Relaxed structures: Im-3m Ta(100) on Fm-3m TbAs(100)

8 cells of Ta(100) on 5 of TbAs(100), with [011] along [01-3]; the film is strained by −1.2% and −1.2% in the plane and +1.8% along its normal. The learned potential PET-MAD placed the film on the substrate, for up to three pairs of terminations. DFT then relaxed up to 6 Å on each side of the interface, with the rest of the substrate held and the rest of the film rigid, and the same atoms of each slab alone.

The interface (As20Ta56Tb20), relaxed in r2SCAN+rVV10:
96
Lattice="4.1182 8.2364 0 -8.2364 4.1182 0 0 0 34.56" pbc="T T F"
As -0.001 0.005 6.774
As -4.119 4.123 6.774
As -0.001 4.123 6.774
As -4.119 8.241 6.774
As -0.001 8.241 6.774
Tb -2.062 2.065 6.915
Tb -6.18 6.183 6.915
Tb -2.062 6.183 6.915
Tb 2.056 6.183 6.915
Tb -2.062 10.301 6.915
Tb 0 0.003 9.708
As -2.062 2.062 9.737
Tb -4.119 4.122 9.708
Tb 0 4.122 9.708
As -6.18 6.181 9.737
As -2.062 6.181 9.737
As 2.056 6.181 9.737
Tb -4.119 8.24 9.708
Tb 0 8.24 9.708
As -2.062 10.299 9.737
Tb -2.058 2.061 12.616
As -4.119 4.122 12.64
As 0.002 4.141 12.596
Tb -6.181 6.181 12.616
Tb -2.06 6.183 12.617
Tb 2.058 6.181 12.584
As -4.139 8.243 12.596
As 0.019 8.236 12.596
Tb -2.061 10.296 12.615
As -4.123 12.338 12.597
Tb -8.101 4.092 15.398
Tb -0.134 4.149 15.396
Tb -4.146 8.108 15.396
Tb 0.027 8.374 15.397
Tb -4.121 4.121 15.515
As -1.974 1.981 15.578
As -6.262 6.262 15.577
As -1.98 6.265 15.58
As -2.139 10.214 15.573
As 2.058 6.181 16.148
Ta -2.167 2.912 18.035
Ta 1.442 4.059 17.968
Ta -6.08 5.333 18.037
Ta -2.917 6.083 18.038
Ta -0.073 6.788 17.964
Ta 2.662 8.311 17.963
Ta -4.063 9.683 17.972
Ta -1.224 10.406 18.035
Ta -0.007 2.064 19.562
Ta -4.125 4.122 19.595
Ta -2.066 8.241 19.563
Ta -0.96 5 19.659
Ta 2.051 6.184 19.733
Ta -5.003 7.288 19.662
Ta 0.869 9.194 19.656
Ta -3.174 11.483 19.659
Ta -2.084 3.085 21.275
Ta 1.052 4.102 21.326
Ta -6.167 5.16 21.276
Ta -3.088 6.164 21.276
Ta -0.028 7.182 21.325
Ta 3.051 8.263 21.325
Ta -4.104 9.301 21.326
Ta -1.044 10.318 21.275
Ta -0.009 2.063 22.964
Ta -4.127 4.122 22.964
Ta -1.038 5.152 22.964
Ta 2.05 6.182 22.964
Ta -5.156 7.211 22.964
Ta -2.068 8.241 22.964
Ta 1.021 9.27 22.964
Ta -3.097 11.329 22.964
Ta -2.069 3.092 24.666
Ta 1.019 4.122 24.666
Ta -6.187 5.151 24.666
Ta -3.099 6.181 24.666
Ta -0.01 7.21 24.666
Ta 3.078 8.24 24.666
Ta -4.128 9.269 24.666
Ta -1.04 10.299 24.666
Ta -0.012 2.063 26.348
Ta -4.13 4.122 26.348
Ta -1.042 5.152 26.348
Ta 2.047 6.181 26.348
Ta -5.16 7.211 26.348
Ta -2.071 8.24 26.348
Ta 1.017 9.27 26.348
Ta -3.101 11.329 26.348
Ta -2.073 3.094 27.824
Ta 1.015 4.124 27.824
Ta -6.191 5.153 27.824
Ta -3.103 6.183 27.824
Ta -0.014 7.212 27.824
Ta 3.074 8.242 27.824
Ta -4.132 9.272 27.824
Ta -1.044 10.301 27.824

The strained slab of Im-3m Ta(100) alone (Ta56), relaxed in r2SCAN+rVV10:
56
Lattice="4.1182 8.2364 0 -8.2364 4.1182 0 0 0 23.04" pbc="T T F"
Ta -2.066 3.093 6.633
Ta 1.022 4.122 6.633
Ta -6.184 5.152 6.633
Ta -3.096 6.181 6.633
Ta -0.007 7.211 6.633
Ta 3.081 8.241 6.633
Ta -4.125 9.27 6.633
Ta -1.037 10.3 6.633
Ta -0.006 2.063 8.145
Ta -4.124 4.122 8.145
Ta -1.035 5.151 8.145
Ta 2.053 6.181 8.145
Ta -5.154 7.21 8.145
Ta -2.065 8.24 8.145
Ta 1.024 9.269 8.145
Ta -3.095 11.328 8.145
Ta -2.064 3.092 9.798
Ta 1.024 4.121 9.798
Ta -6.182 5.151 9.798
Ta -3.094 6.18 9.798
Ta -0.005 7.21 9.798
Ta 3.084 8.239 9.798
Ta -4.123 9.269 9.798
Ta -1.035 10.298 9.798
Ta -0.005 2.062 11.516
Ta -4.123 4.121 11.516
Ta -1.035 5.15 11.516
Ta 2.054 6.18 11.516
Ta -5.153 7.209 11.516
Ta -2.064 8.239 11.516
Ta 1.024 9.268 11.516
Ta -3.094 11.328 11.516
Ta -2.066 3.091 13.218
Ta 1.023 4.12 13.218
Ta -6.184 5.149 13.218
Ta -3.095 6.179 13.218
Ta -0.007 7.209 13.218
Ta 3.082 8.238 13.218
Ta -4.125 9.268 13.218
Ta -1.036 10.297 13.218
Ta -0.008 2.061 14.9
Ta -4.127 4.12 14.9
Ta -1.038 5.15 14.9
Ta 2.051 6.18 14.9
Ta -5.156 7.209 14.9
Ta -2.068 8.239 14.9
Ta 1.021 9.268 14.9
Ta -3.097 11.327 14.9
Ta -2.07 3.092 16.376
Ta 1.019 4.122 16.376
Ta -6.188 5.152 16.376
Ta -3.099 6.181 16.376
Ta -0.011 7.211 16.376
Ta 3.078 8.24 16.376
Ta -4.129 9.27 16.376
Ta -1.04 10.299 16.376
